Relaxed structures from a DFT study of these cases:
- rutile TiO2 with 1 Al for Ti and 1 Ta for Ti in 16 formula units; lowest arrangement found, stress-free
- anatase TiO2 with 1 Al for Ti and 1 Ta for Ti in 16 formula units; lowest arrangement found, stress-free
- α-PbO2-type TiO2 with 1 Al for Ti and 1 Ta for Ti in 16 formula units; lowest arrangement found, stress-free
- brookite TiO2 with 1 Al for Ti and 1 Ta for Ti in 16 formula units; lowest arrangement found, stress-free

They can include metastable forms, forms that only their symmetry keeps from distorting, and reference structures, such as a clean host or a free molecule. Many lattices were held, and may come from another functional. Learned potentials proposed many of the starting structures, and made any amorphous part.

A crystal, started in the rutile structure (AlTaTi14O32), loosely relaxed in PBEsol with the lattice free:
{"group": "Fmm2", "cell": {"a": 12.977, "b": 12.998, "c": 11.767}, "sites": [["Al", "4a", 0, 0, 0.0016], ["O", "8c", 0, 0.0965, 0.8806], ["O", "8c", 0, 0.0973, 0.6287], ["O", "8c", 0, 0.0974, 0.1236], ["O", "8c", 0, 0.0989, 0.3793], ["O", "8d", 0.1501, 0, 0.0035], ["O", "8d", 0.1516, 0, 0.7524], ["O", "8d", 0.1533, 0, 0.2531], ["O", "8d", 0.1533, 0, 0.5023], ["O", "16e", 0.0976, 0.2498, 0.2527], ["O", "16e", 0.0979, 0.2499, 0.5029], ["O", "16e", 0.2493, 0.1522, 0.8777], ["O", "16e", 0.2499, 0.1522, 0.6279], ["Ta", "4a", 0, 0, 0.2557], ["Ti", "4a", 0, 0, 0.5089], ["Ti", "4a", 0, 0, 0.7535], ["Ti", "8b", 0.25, 0.25, 0.0023], ["Ti", "8b", 0.25, 0.25, 0.2524], ["Ti", "8c", 0, 0.2413, 0.8775], ["Ti", "8c", 0, 0.2454, 0.1266], ["Ti", "8d", 0.2432, 0, 0.8795], ["Ti", "8d", 0.2499, 0, 0.6251]]}

A crystal, started in the rutile structure (AlTaTi14O32), loosely relaxed in PBEsol with the lattice free:
{"group": "Cm", "cell": {"a": 11.778, "b": 13.001, "c": 8.768, "beta": 132.18}, "sites": [["Al", "2a", 0.3763, 0, 0.001], ["O", "2a", 0.0955, 0.5, 0.1953], ["O", "2a", 0.0998, 0, 0.1954], ["O", "2a", 0.1531, 0.5, 0.8065], ["O", "2a", 0.1568, 0, 0.8054], ["O", "2a", 0.3492, 0.5, 0.1955], ["O", "2a", 0.3517, 0, 0.1946], ["O", "2a", 0.4014, 0, 0.808], ["O", "2a", 0.4041, 0.5, 0.8044], ["O", "4b", 0.0982, 0.2497, 0.6949], ["O", "4b", 0.1234, 0.0988, 0.4986], ["O", "4b", 0.1261, 0.1516, 0.9996], ["O", "4b", 0.1268, 0.3477, 0.0011], ["O", "4b", 0.127, 0.4025, 0.5011], ["O", "4b", 0.1538, 0.2502, 0.3058], ["O", "4b", 0.3483, 0.2491, 0.6945], ["O", "4b", 0.3757, 0.4025, 0.5001], ["O", "4b", 0.3761, 0.1498, 0.0006], ["O", "4b", 0.3763, 0.3468, 0.9992], ["O", "4b", 0.3777, 0.0986, 0.4998], ["O", "4b", 0.4036, 0.2495, 0.3055], ["Ta", "2a", 0.2557, 0, 0.5103], ["Ti", "2a", 0.0059, 0, 0.5186], ["Ti", "2a", 0.1187, 0, 0.9936], ["Ti", "2a", 0.1351, 0.5, 0.0069], ["Ti", "2a", 0.2404, 0.5, 0.4802], ["Ti", "2a", 0.3695, 0.5, 0.9912], ["Ti", "2a", 0.4932, 0, 0.4772], ["Ti", "4b", 0.1221, 0.2522, 0.5005], ["Ti", "4b", 0.2464, 0.2469, 0.0004], ["Ti", "4b", 0.3723, 0.2521, 0.4999], ["Ti", "4b", 0.4942, 0.246, 0.0002]]}

A crystal, started in the rutile structure (AlTaTi14O32), relaxed in PBEsol with the lattice free:
{"group": "Fmmm", "cell": {"a": 11.765, "b": 12.971, "c": 13.0}, "sites": [["Al", "4a", 0, 0, 0], ["O", "8h", 0, 0.1492, 0], ["O", "8h", 0, 0.1541, 0.5], ["O", "16k", 0.25, 0.0978, 0.25], ["O", "16m", 0, 0.0977, 0.2505], ["O", "16n", 0.122, 0, 0.0965], ["O", "16n", 0.1274, 0, 0.4016], ["O", "16o", 0.249, 0.1522, 0.5], ["O", "32p", 0.125, 0.2492, 0.1521], ["Ta", "4b", 0, 0, 0.5], ["Ti", "8c", 0, 0.25, 0.25], ["Ti", "8f", 0.25, 0.25, 0.25], ["Ti", "8g", 0.2469, 0, 0], ["Ti", "16n", 0.1251, 0, 0.242], ["Ti", "16o", 0.125, 0.2432, 0]]}

A crystal, started in the rutile structure (AlTaTi14O32), relaxed in r2SCAN+rVV10 with the lattice free:
{"group": "Fmmm", "cell": {"a": 11.806, "b": 12.947, "c": 12.97}, "sites": [["Al", "4a", 0, 0, 0], ["O", "8h", 0, 0.1487, 0], ["O", "8h", 0, 0.1541, 0.5], ["O", "16k", 0.25, 0.0978, 0.25], ["O", "16m", 0, 0.0978, 0.2506], ["O", "16n", 0.1215, 0, 0.0964], ["O", "16n", 0.1271, 0, 0.4015], ["O", "16o", 0.2491, 0.1521, 0.5], ["O", "32p", 0.125, 0.2492, 0.1521], ["Ta", "4b", 0, 0, 0.5], ["Ti", "8c", 0, 0.25, 0.25], ["Ti", "8f", 0.25, 0.25, 0.25], ["Ti", "8g", 0.2461, 0, 0], ["Ti", "16n", 0.1251, 0, 0.2426], ["Ti", "16o", 0.1249, 0.243, 0]]}

A crystal, started in the rutile structure (AlTaTi14O32), relaxed in LDA with the lattice free:
{"group": "Fmmm", "cell": {"a": 11.687, "b": 12.859, "c": 12.883}, "sites": [["Al", "4a", 0, 0, 0], ["O", "8h", 0, 0.1486, 0], ["O", "8h", 0, 0.1544, 0.5], ["O", "16k", 0.25, 0.098, 0.25], ["O", "16m", 0, 0.0979, 0.2507], ["O", "16n", 0.1219, 0, 0.0968], ["O", "16n", 0.1276, 0, 0.4011], ["O", "16o", 0.2485, 0.152, 0.5], ["O", "32p", 0.125, 0.2492, 0.1519], ["Ta", "4b", 0, 0, 0.5], ["Ti", "8c", 0, 0.25, 0.25], ["Ti", "8f", 0.25, 0.25, 0.25], ["Ti", "8g", 0.246, 0, 0], ["Ti", "16n", 0.1252, 0, 0.2429], ["Ti", "16o", 0.125, 0.2431, 0]]}

A crystal, started in the columbite structure (AlTaTi14O32), loosely relaxed in PBEsol with the lattice free:
{"group": "C2", "cell": {"a": 9.082, "b": 10.983, "c": 9.767, "beta": 90.13}, "sites": [["Al", "2b", 0, 0.923, 0.5], ["O", "4c", 0.1116, 0.9397, 0.6627], ["O", "4c", 0.1134, 0.0578, 0.4168], ["O", "4c", 0.1136, 0.5591, 0.9153], ["O", "4c", 0.1137, 0.4414, 0.6655], ["O", "4c", 0.1139, 0.9418, 0.1655], ["O", "4c", 0.1144, 0.5588, 0.4166], ["O", "4c", 0.1152, 0.0591, 0.9146], ["O", "4c", 0.1168, 0.442, 0.1668], ["O", "4c", 0.1336, 0.8108, 0.4184], ["O", "4c", 0.1338, 0.6907, 0.1661], ["O", "4c", 0.1347, 0.1904, 0.1633], ["O", "4c", 0.1351, 0.3084, 0.4147], ["O", "4c", 0.1354, 0.8096, 0.9151], ["O", "4c", 0.1371, 0.6916, 0.6663], ["O", "4c", 0.1375, 0.1911, 0.6653], ["O", "4c", 0.1387, 0.3073, 0.914], ["Ta", "2a", 0, 0.4111, 0], ["Ti", "2a", 0, 0.9126, 0], ["Ti", "2b", 0, 0.4112, 0.5], ["Ti", "4c", 0.0008, 0.5882, 0.2554], ["Ti", "4c", 0.002, 0.0883, 0.2499], ["Ti", "4c", 0.2396, 0.8371, 0.2617], ["Ti", "4c", 0.2412, 0.8387, 0.7451], ["Ti", "4c", 0.2478, 0.1638, 0.5004], ["Ti", "4c", 0.2499, 0.1633, 0.9988]]}

A crystal, started in the columbite structure (1 Al, 32 O, 1 Ta and 14 Ti atoms), loosely relaxed in PBEsol with the lattice free:
48
Lattice="4.546 5.499 -0.0016 4.5306 -5.4863 -0.0033 0.0053 -0.0015 -9.7689" pbc="T T T"
O 3.286 -3.379 -9.388
O 3.48 -0.631 -9.388
O 8.022 -0.622 -9.397
O 3.288 2.099 -9.388
Ti 4.489 -4.567 -8.612
Ti 6.727 -1.717 -8.6
Ti 4.541 0.986 -8.578
Ti 2.32 -1.784 -8.463
O 5.729 -3.372 -7.773
O 5.541 -0.653 -7.721
O 1.02 -0.632 -7.719
O 5.768 2.116 -7.736
O 8.026 0.665 -6.951
O 3.293 3.403 -6.968
O 3.301 -2.069 -6.921
O 3.502 0.636 -6.934
Al 4.533 -0.841 -6.123
Ta 2.213 1.829 -6.114
Ti 6.82 1.816 -6.122
Ti 4.514 4.543 -6.123
O 5.742 -2.069 -5.313
O 0.993 0.633 -5.272
O 5.554 0.651 -5.312
O 5.742 3.414 -5.296
O 3.269 -3.384 -4.489
O 3.497 -0.648 -4.542
O 8 -0.629 -4.505
O 3.295 2.122 -4.492
Ti 2.288 -1.734 -3.73
Ti 6.75 -1.746 -3.686
Ti 4.577 0.957 -3.685
Ti 4.465 -4.527 -3.606
O 5.734 -3.378 -2.857
O 1.006 -0.64 -2.856
O 5.746 2.107 -2.85
O 5.546 -0.617 -2.847
O 3.279 -2.077 -2.073
O 3.479 0.658 -2.072
O 3.278 3.406 -2.061
O 8.001 0.675 -2.047
Ti 4.467 -0.939 -1.232
Ti 2.263 1.804 -1.244
Ti 6.755 1.847 -1.223
Ti 4.549 4.511 -1.245
O 5.735 -2.072 -0.427
O 1.016 0.656 -0.419
O 5.56 0.665 -0.4
O 5.759 3.408 -0.412

A crystal, started in the columbite structure (1 Al, 32 O, 1 Ta and 14 Ti atoms), loosely relaxed in PBEsol with the lattice free:
48
Lattice="4.5415 5.4927 -0.0022 4.5387 -5.4904 -0.0017 0.0042 0.0005 -9.7683" pbc="T T T"
O 3.311 -3.41 -9.352
O 3.516 -0.638 -9.379
O 8.049 -0.637 -9.358
O 3.318 2.097 -9.381
Al 4.564 -4.636 -8.571
Ti 2.285 -1.789 -8.619
Ti 4.5 0.935 -8.57
Ti 6.776 -1.801 -8.519
O 5.769 -3.406 -7.747
O 1.048 -0.643 -7.748
O 5.583 -0.639 -7.7
O 5.744 2.108 -7.725
O 8.095 0.653 -6.989
O 3.298 -2.1 -6.931
O 3.506 0.644 -6.93
O 3.305 3.394 -6.931
Ti 2.207 1.794 -6.181
Ti 4.506 -0.949 -6.076
Ta 6.837 1.763 -6.124
Ti 4.582 4.517 -6.141
O 5.76 -2.096 -5.288
O 1.04 0.637 -5.282
O 5.562 0.633 -5.262
O 5.787 3.389 -5.282
O 3.332 -3.395 -4.482
O 3.485 -0.66 -4.479
O 8.035 -0.641 -4.534
O 3.298 2.101 -4.484
Ti 6.838 -1.797 -3.699
Ti 4.587 -4.564 -3.643
Ti 2.271 -1.789 -3.585
Ti 4.5 1.003 -3.609
O 5.578 -0.654 -2.85
O 5.768 -3.4 -2.836
O 1.032 -0.639 -2.829
O 5.782 2.103 -2.846
O 8.043 0.637 -2.055
O 3.308 3.406 -2.06
O 3.321 -2.101 -2.036
O 3.492 0.647 -2.036
Ti 4.595 -0.941 -1.25
Ti 2.216 1.765 -1.184
Ti 4.479 4.529 -1.189
Ti 6.874 1.781 -1.149
O 5.783 -2.095 -0.404
O 5.577 0.637 -0.396
O 1.018 0.666 -0.377
O 5.784 3.391 -0.412

A crystal, started in the columbite structure (1 Al, 32 O, 1 Ta and 14 Ti atoms), loosely relaxed in PBEsol with the lattice free:
48
Lattice="4.5359 5.4891 0.0071 4.5409 -5.4933 0.003 -0.0109 -0.0037 -9.7674" pbc="T T T"
O 3.306 -3.396 -9.364
O 8.02 -0.654 -9.374
O 3.473 -0.644 -9.368
O 3.288 2.085 -9.375
Ti 4.537 -4.583 -8.575
Ti 2.269 -1.785 -8.488
Ti 6.763 -1.748 -8.508
Ti 4.502 0.971 -8.515
O 5.75 -3.399 -7.744
O 5.531 -0.669 -7.714
O 1.015 -0.646 -7.717
O 5.765 2.102 -7.716
O 3.292 -2.092 -6.911
O 3.483 0.632 -6.911
O 8.029 0.635 -6.929
O 3.288 3.391 -6.936
Ti 2.18 1.793 -6.153
Al 4.522 -0.871 -6.14
Ti 6.88 1.847 -6.14
Ti 4.505 4.519 -6.075
O 5.732 -2.085 -5.306
O 1.013 0.643 -5.281
O 5.571 0.62 -5.316
O 5.734 3.383 -5.244
O 3.284 -3.401 -4.477
O 3.515 -0.665 -4.527
O 8.014 -0.655 -4.482
O 3.254 2.112 -4.507
Ti 2.291 -1.758 -3.679
Ti 6.706 -1.806 -3.749
Ta 4.549 0.964 -3.694
Ti 4.511 -4.546 -3.64
O 5.75 -3.394 -2.837
O 1.028 -0.651 -2.848
O 5.555 -0.638 -2.83
O 5.778 2.112 -2.814
O 3.467 0.634 -2.058
O 3.294 3.382 -2.062
O 3.311 -2.086 -2.048
O 8.024 0.648 -2.03
Ti 4.51 -0.974 -1.169
Ti 2.251 1.829 -1.206
Ti 4.518 4.485 -1.235
Ti 6.818 1.793 -1.149
O 5.765 -2.098 -0.393
O 5.564 0.647 -0.385
O 1.033 0.652 -0.406
O 5.773 3.391 -0.39

A crystal, started in the columbite structure (1 Al, 32 O, 1 Ta and 14 Ti atoms), loosely relaxed in PBEsol with the lattice free:
48
Lattice="4.5349 5.4885 0.0063 4.5419 -5.4943 0.0053 -0.0125 -0.0008 -9.7703" pbc="T T T"
O 3.267 -3.409 -9.394
O 3.504 -0.648 -9.367
O 3.291 2.093 -9.368
O 8.037 -0.658 -9.346
Ti 4.516 -4.491 -8.619
Ti 2.285 -1.814 -8.589
Ti 6.767 -1.799 -8.57
Ti 4.591 0.957 -8.593
O 5.752 -3.405 -7.72
O 1.052 -0.651 -7.734
O 5.574 -0.652 -7.715
O 5.757 2.1 -7.69
O 3.303 -2.102 -6.939
O 3.499 0.644 -6.918
O 8.037 0.642 -6.928
O 3.282 3.38 -6.936
Ti 4.511 -0.953 -6.1
Ti 2.266 1.754 -6.111
Ti 6.816 1.784 -6.084
Ta 4.547 4.543 -6.083
O 5.765 -2.093 -5.276
O 1.026 0.642 -5.276
O 5.582 0.652 -5.271
O 5.784 3.367 -5.239
O 3.314 -3.397 -4.476
O 3.495 -0.664 -4.48
O 8.006 -0.642 -4.462
O 3.311 2.101 -4.499
Ti 2.327 -1.786 -3.577
Ti 6.746 -1.849 -3.648
Ti 4.584 1 -3.643
Ti 4.458 -4.537 -3.528
O 5.775 -3.391 -2.822
O 5.567 -0.651 -2.841
O 1.017 -0.648 -2.834
O 5.792 2.074 -2.8
O 3.495 0.641 -2.053
O 3.311 -2.113 -2.007
O 8.02 0.66 -1.995
O 3.296 3.385 -2.041
Ti 4.578 -0.909 -1.204
Ti 2.303 1.78 -1.212
Al 6.791 1.878 -1.204
Ti 4.517 4.521 -1.211
O 5.769 -2.105 -0.389
O 1.049 0.643 -0.397
O 5.581 0.656 -0.398
O 5.773 3.37 -0.4

A crystal, started in the columbite structure (1 Al, 32 O, 1 Ta and 14 Ti atoms), relaxed in PBEsol with the lattice free:
48
Lattice="4.5439 5.4963 0.0077 4.5346 -5.4886 0.0046 -0.0133 -0.0028 -9.7661" pbc="T T T"
O 3.315 -3.422 -9.346
O 3.468 -0.71 -9.313
O 8.045 -0.692 -9.346
O 3.322 2.042 -9.345
Ti 4.583 -4.589 -8.543
Al 2.263 -1.947 -8.517
Ti 6.861 -1.829 -8.468
Ti 4.522 0.934 -8.454
O 5.789 -3.442 -7.693
O 1.059 -0.713 -7.721
O 5.589 -0.694 -7.698
O 5.793 2.073 -7.709
O 3.294 -2.136 -6.933
O 3.519 0.601 -6.878
O 8.073 0.602 -6.909
O 3.333 3.343 -6.902
Ti 4.628 4.521 -6.163
Ti 4.509 -1.052 -6.11
Ti 6.846 1.741 -6.1
Ti 2.259 1.754 -6.059
O 5.786 -2.149 -5.257
O 1.059 0.593 -5.251
O 5.604 0.61 -5.266
O 5.782 3.343 -5.258
O 3.318 -3.444 -4.481
O 3.516 -0.702 -4.467
O 8.062 -0.685 -4.456
O 3.321 2.053 -4.458
Ti 2.248 -1.833 -3.693
Ti 6.87 -1.815 -3.661
Ti 4.6 0.921 -3.693
Ti 4.53 -4.585 -3.623
O 5.777 -3.45 -2.799
O 1.055 -0.706 -2.818
O 5.602 -0.686 -2.819
O 5.781 2.047 -2.803
O 3.31 -2.171 -2.052
O 3.524 0.595 -2.03
O 8.051 0.615 -2.01
O 3.332 3.345 -2.024
Ti 6.833 1.74 -1.17
Ti 2.293 1.756 -1.219
Ti 4.602 4.446 -1.167
Ta 4.508 -0.996 -1.141
O 5.814 -2.16 -0.359
O 1.061 0.602 -0.393
O 5.581 0.598 -0.358
O 5.82 3.364 -0.347

A crystal, started in the columbite structure (1 Al, 32 O, 1 Ta and 14 Ti atoms), loosely relaxed in r2SCAN+rVV10 with the lattice free:
48
Lattice="4.5389 5.4957 0.008 4.5309 -5.4891 0.0048 -0.0139 -0.0029 -9.7734" pbc="T T T"
O 3.313 -3.415 -9.352
O 8.034 -0.687 -9.354
O 3.322 2.048 -9.354
O 3.459 -0.712 -9.321
Ti 4.579 -4.586 -8.55
Al 2.26 -1.945 -8.523
Ti 6.855 -1.827 -8.475
Ti 4.518 0.937 -8.461
O 5.78 -3.437 -7.695
O 1.065 -0.713 -7.727
O 5.586 -0.689 -7.701
O 5.787 2.079 -7.716
O 3.291 -2.139 -6.945
O 3.513 0.599 -6.885
O 8.062 0.596 -6.918
O 3.333 3.339 -6.91
Ti 4.625 4.517 -6.17
Ti 4.503 -1.054 -6.116
Ti 6.839 1.739 -6.108
Ti 2.258 1.752 -6.062
O 5.777 -2.153 -5.259
O 1.061 0.588 -5.254
O 5.601 0.604 -5.268
O 5.773 3.337 -5.26
O 3.319 -3.44 -4.488
O 3.509 -0.7 -4.472
O 8.051 -0.682 -4.461
O 3.321 2.056 -4.462
Ti 2.245 -1.834 -3.695
Ti 6.862 -1.813 -3.663
Ti 4.596 0.92 -3.694
Ti 4.524 -4.586 -3.625
O 5.768 -3.445 -2.8
O 1.058 -0.702 -2.817
O 5.598 -0.684 -2.815
O 5.771 2.051 -2.802
O 3.311 -2.175 -2.053
O 3.516 0.589 -2.032
O 8.039 0.61 -2.012
O 3.331 3.34 -2.025
Ti 6.826 1.738 -1.167
Ti 2.292 1.755 -1.222
Ti 4.6 4.444 -1.166
Ta 4.501 -1.001 -1.138
O 5.803 -2.163 -0.355
O 1.063 0.6 -0.392
O 5.577 0.592 -0.356
O 5.813 3.36 -0.34

A crystal, started in the columbite structure (1 Al, 32 O, 1 Ta and 14 Ti atoms), loosely relaxed in LDA with the lattice free:
48
Lattice="4.5086 5.4434 0.0094 4.501 -5.4371 0.0055 -0.016 -0.0035 -9.6965" pbc="T T T"
O 3.292 -3.384 -9.28
O 7.981 -0.682 -9.277
O 3.295 2.026 -9.278
O 3.435 -0.698 -9.24
Ti 4.546 -4.554 -8.481
Al 2.243 -1.928 -8.455
Ti 6.808 -1.819 -8.405
Ti 4.486 0.918 -8.392
O 1.049 -0.702 -7.67
O 5.747 2.055 -7.654
O 5.745 -3.406 -7.637
O 5.544 -0.685 -7.643
O 3.265 -2.117 -6.882
O 8.011 0.592 -6.858
O 3.489 0.59 -6.824
O 3.307 3.306 -6.847
Ti 4.475 -1.038 -6.062
Ti 6.79 1.729 -6.057
Ti 4.587 4.482 -6.112
Ti 2.242 1.741 -6.018
O 5.74 -2.132 -5.217
O 1.049 0.584 -5.213
O 5.558 0.595 -5.232
O 5.734 3.303 -5.221
O 3.29 -3.41 -4.45
O 3.49 -0.694 -4.43
O 8.002 -0.679 -4.425
O 3.293 2.034 -4.424
Ti 2.227 -1.825 -3.667
Ti 4.561 0.906 -3.666
Ti 4.496 -4.548 -3.596
Ti 6.814 -1.807 -3.632
O 5.733 -3.411 -2.779
O 1.046 -0.695 -2.8
O 5.56 -0.677 -2.797
O 5.736 2.029 -2.78
O 3.283 -2.157 -2.042
O 3.497 0.588 -2.017
O 7.991 0.603 -1.991
O 3.306 3.311 -2.008
Ti 2.279 1.743 -1.208
Ti 6.78 1.728 -1.157
Ti 4.565 4.411 -1.159
Ta 4.473 -0.991 -1.131
O 5.775 -2.143 -0.351
O 1.054 0.593 -0.393
O 5.537 0.591 -0.351
O 5.778 3.331 -0.345

A crystal, started in the brookite structure (1 Al, 32 O, 1 Ta and 14 Ti atoms), loosely relaxed in PBEsol with the lattice free:
48
Lattice="-0.0112 5.4453 5.1344 -0.0016 5.4311 -5.1194 -9.1656 0.0107 0.0086" pbc="T T T"
Ti -1.141 4.905 -4.438
O -9.037 6.219 -4.19
O -4.522 6.251 -3.51
Ti -5.843 4.909 -3.302
O -2.09 4.836 -2.743
O -2.488 7.568 -2.749
O -6.695 3.318 -2.376
O -7.061 6.034 -2.36
Ta -3.387 5.986 -1.855
Ti -1.108 3.174 -1.842
Ti -1.109 8.761 -1.785
O -9.06 1.867 -1.577
O -4.699 4.626 -1.604
O -9.076 7.337 -1.62
O -4.487 1.916 -0.941
O -0.089 4.611 -0.939
O -4.504 7.376 -0.907
Ti -5.796 3.219 -0.669
Ti -7.998 5.96 -0.689
Ti -5.822 8.73 -0.698
O -2.468 0.587 -0.177
O -2.118 3.332 -0.186
O -2.111 8.747 -0.168
O -2.47 6.045 -0.138
O -7.06 2.086 0.163
O -6.709 4.838 0.203
O -7.058 7.553 0.212
O -6.735 10.281 0.188
Ti -3.41 2.248 0.68
Ti -1.166 4.882 0.737
Ti -3.436 7.68 0.773
O -4.693 3.536 0.946
O -9.078 6.24 0.955
O -4.697 8.995 0.973
O -0.087 3.519 1.612
O -4.502 6.266 1.637
O -0.099 8.926 1.658
Ti -8.006 2.17 1.853
Ti -5.824 4.968 1.897
Ti -7.965 7.602 1.886
O -2.108 4.845 2.392
O -2.482 7.568 2.407
O -6.699 3.31 2.752
O -7.078 6.031 2.8
Ti -3.405 5.964 3.293
O -4.692 4.642 3.515
O -0.075 4.625 4.186
Al -7.981 6.023 4.462

A crystal, started in the brookite structure (1 Al, 32 O, 1 Ta and 14 Ti atoms), loosely relaxed in PBEsol with the lattice free:
48
Lattice="-0.0113 5.4383 5.1294 0.0001 5.4384 -5.1295 -9.1622 0.0094 0.0102" pbc="T T T"
Al -1.172 4.878 -4.451
O -9.093 6.264 -4.168
O -4.489 6.251 -3.501
Ti -5.795 4.934 -3.25
O -2.096 4.85 -2.795
O -2.48 7.588 -2.732
O -6.693 3.338 -2.363
O -7.065 6.056 -2.358
Ti -3.356 5.913 -1.943
Ti -1.134 8.716 -1.855
Ti -1.152 3.307 -1.848
O -9.065 1.961 -1.622
O -4.672 4.632 -1.62
O -9.085 7.369 -1.594
O -4.477 1.912 -0.937
O -0.088 4.649 -0.93
O -4.52 7.356 -0.942
Ti -5.735 3.247 -0.685
Ti -7.972 5.994 -0.662
Ti -5.829 8.696 -0.75
O -2.112 3.344 -0.186
O -2.475 6.051 -0.199
O -2.451 0.598 -0.149
O -2.106 8.805 -0.14
O -7.06 2.13 0.19
O -6.691 4.86 0.196
O -7.072 7.58 0.199
O -6.709 10.293 0.192
Ti -3.366 2.198 0.722
Ti -1.172 4.906 0.736
Ta -3.41 7.625 0.711
O -4.679 3.526 0.95
O -9.085 6.272 0.963
O -4.707 8.99 0.972
O -0.105 3.545 1.639
O -4.501 6.234 1.649
O -0.106 9.011 1.606
Ti -8.065 2.092 1.806
Ti -5.8 4.897 1.885
Ti -8.02 7.705 1.869
O -2.125 4.862 2.378
O -2.471 7.562 2.425
O -6.706 3.328 2.753
O -7.072 6.04 2.755
Ti -3.383 5.934 3.37
O -4.688 4.63 3.543
O -0.134 4.663 4.208
Ti -8.001 5.977 4.411

A crystal, started in the brookite structure (1 Al, 32 O, 1 Ta and 14 Ti atoms), loosely relaxed in PBEsol with the lattice free:
48
Lattice="0.0007 5.4341 5.1206 -0.0056 5.444 -5.1311 -9.1644 0.0041 -0.0057" pbc="T T T"
Ti -1.23 4.917 -4.372
O -9.078 6.249 -4.183
O -4.454 6.245 -3.505
Ti -5.747 4.962 -3.344
O -2.133 4.852 -2.74
O -2.47 7.532 -2.712
O -6.704 3.335 -2.422
O -7.053 6.031 -2.385
Ti -1.211 3.27 -1.865
Al -3.394 6.021 -1.894
Ti -1.183 8.693 -1.866
O -9.082 1.928 -1.63
O -4.644 4.653 -1.636
O -9.073 7.359 -1.623
O -4.484 7.319 -0.974
O -4.471 1.888 -0.931
O -0.096 4.637 -0.944
Ta -5.723 3.323 -0.746
Ti -7.993 5.994 -0.74
Ti -5.741 8.622 -0.724
O -2.461 0.605 -0.184
O -2.105 3.306 -0.182
O -2.492 6.025 -0.228
O -2.115 8.762 -0.185
O -7.067 2.146 0.178
O -6.686 4.855 0.201
O -7.065 7.559 0.172
O -6.69 10.306 0.153
Ti -1.244 4.951 0.647
Ti -3.395 7.61 0.678
Ti -3.362 2.176 0.757
O -9.09 6.257 0.932
O -4.684 8.944 0.913
O -4.644 3.532 0.963
O -0.1 3.523 1.621
O -4.488 6.246 1.631
O -0.11 8.968 1.605
Ti -8.001 2.222 1.847
Ti -8.045 7.61 1.831
Ti -5.774 4.946 1.929
O -2.116 4.826 2.363
O -2.469 7.545 2.361
O -6.689 3.314 2.742
O -7.055 6.056 2.747
Ti -3.369 5.943 3.256
O -4.669 4.626 3.51
O -0.099 4.63 4.17
Ti -8.027 5.951 4.43

A crystal, started in the brookite structure (1 Al, 32 O, 1 Ta and 14 Ti atoms), loosely relaxed in PBEsol with the lattice free:
48
Lattice="0.0002 5.4302 5.117 0.0119 5.4474 -5.1353 -9.1678 -0.0102 0.0105" pbc="T T T"
Ti -1.122 4.965 -4.439
O -9.056 6.273 -4.163
O -4.464 6.243 -3.518
Ti -5.731 4.946 -3.191
O -2.088 4.825 -2.758
O -2.448 7.552 -2.759
O -6.694 3.305 -2.371
O -7.035 6.072 -2.416
Ti -1.194 3.263 -1.856
Ti -1.146 8.67 -1.875
Ti -3.337 5.925 -1.84
O -9.024 7.355 -1.651
O -9.079 1.9 -1.625
O -4.664 4.626 -1.622
O -0.08 4.618 -0.975
O -4.459 7.334 -0.977
O -4.49 1.895 -0.943
Ti -5.823 3.183 -0.678
Ti -8.03 5.961 -0.739
Ta -5.789 8.692 -0.747
O -2.471 0.589 -0.191
O -2.108 3.306 -0.2
O -2.463 6.021 -0.187
O -2.08 8.74 -0.205
O -6.682 4.85 0.144
O -7.075 2.12 0.221
O -7.045 7.537 0.191
O -6.669 10.272 0.174
Ti -3.416 2.178 0.72
Ti -3.328 7.622 0.683
Ti -1.104 4.812 0.761
O -4.685 3.514 0.942
O -9.056 6.231 0.919
O -4.643 8.954 0.927
O -0.077 3.515 1.603
O -4.483 6.241 1.596
O -0.077 8.962 1.596
Ti -5.775 4.938 1.788
Al -7.985 2.124 1.879
Ti -8.012 7.621 1.879
O -2.094 4.832 2.384
O -2.462 7.543 2.367
O -6.736 3.303 2.706
O -7.046 6.02 2.76
Ti -3.389 5.976 3.254
O -4.671 4.625 3.475
O -0.078 4.643 4.196
Ti -7.975 5.99 4.432

A crystal, started in the brookite structure (1 Al, 32 O, 1 Ta and 14 Ti atoms), loosely relaxed in PBEsol with the lattice free:
48
Lattice="-0.0134 5.443 5.1321 -0.0055 5.4337 -5.1222 -9.165 0.0159 0.0071" pbc="T T T"
Ti -1.212 4.937 -4.466
O -9.093 6.279 -4.213
O -4.499 6.291 -3.537
Ta -5.831 4.944 -3.279
O -2.109 4.877 -2.78
O -2.486 7.58 -2.775
O -6.691 3.325 -2.396
O -7.104 6.049 -2.341
Ti -1.093 3.38 -1.852
Ti -3.372 6.008 -1.855
Ti -1.192 8.666 -1.854
O -9.073 1.945 -1.663
O -4.661 4.651 -1.644
O -9.088 7.363 -1.617
O -4.492 1.947 -0.959
O -0.083 4.657 -0.972
O -4.498 7.361 -0.991
Ti -5.764 8.656 -0.776
Ti -5.8 3.267 -0.663
Al -7.997 6.048 -0.68
O -2.482 0.627 -0.211
O -2.108 3.36 -0.209
O -2.479 6.068 -0.196
O -2.13 8.778 -0.203
O -7.071 7.564 0.126
O -6.744 10.294 0.14
O -7.051 2.121 0.184
O -6.721 4.872 0.155
Ti -3.392 2.246 0.644
Ti -1.182 4.929 0.704
Ti -3.389 7.649 0.743
O -4.688 3.561 0.921
O -9.06 6.266 0.904
O -4.704 8.982 0.907
O -0.108 3.535 1.607
O -4.507 6.273 1.587
O -0.097 8.994 1.578
Ti -5.823 4.957 1.802
Ti -8.034 7.633 1.786
Ti -8.033 2.218 1.861
O -2.12 4.873 2.356
O -2.495 7.604 2.357
O -6.705 3.337 2.697
O -7.075 6.071 2.722
Ti -3.43 5.989 3.234
O -4.7 4.666 3.484
O -0.12 4.66 4.143
Ti -8.047 6.03 4.364
